Relaxed crystal structures

Pb8Zr5Ti3O24 (Pm), relaxed in r2SCAN:
{"group": "Pm", "cell": {"a": 8.186, "b": 8.097, "c": 8.428, "beta": 91}, "sites": [["Pb", "2c", 0, 0.2483, 0], ["Pb", "2c", 0.035, 0.2499, 0.53], ["Pb", "2c", 0.487, 0.251, 0.5117], ["Pb", "2c", 0.5142, 0.2606, 0.0222], ["Zr", "1a", 0.2794, 0, 0.2342], ["Zr", "1a", 0.7714, 0, 0.7322], ["Zr", "1a", 0.7816, 0, 0.2421], ["Zr", "1b", 0.7731, 0.5, 0.7322], ["Zr", "1b", 0.7842, 0.5, 0.2432], ["Ti", "1a", 0.2805, 0, 0.7485], ["Ti", "1b", 0.2737, 0.5, 0.2426], ["Ti", "1b", 0.2797, 0.5, 0.7532], ["O", "1a", 0.0356, 0, 0.2171], ["O", "1a", 0.0538, 0, 0.6993], ["O", "1a", 0.2778, 0, 0.9596], ["O", "1a", 0.3065, 0, 0.4713], ["O", "1a", 0.5244, 0, 0.7214], ["O", "1a", 0.5343, 0, 0.1887], ["O", "1a", 0.7831, 0, 0.4779], ["O", "1a", 0.8152, 0, 0.9694], ["O", "1b", 0.0485, 0.5, 0.2211], ["O", "1b", 0.0538, 0.5, 0.7019], ["O", "1b", 0.2849, 0.5, 0.9615], ["O", "1b", 0.3024, 0.5, 0.4564], ["O", "1b", 0.5241, 0.5, 0.7171], ["O", "1b", 0.533, 0.5, 0.1964], ["O", "1b", 0.7887, 0.5, 0.4784], ["O", "1b", 0.8102, 0.5, 0.9712], ["O", "2c", 0.2869, 0.2515, 0.7074], ["O", "2c", 0.302, 0.2596, 0.2118], ["O", "2c", 0.7871, 0.2508, 0.196], ["O", "2c", 0.8184, 0.2501, 0.7211]]}
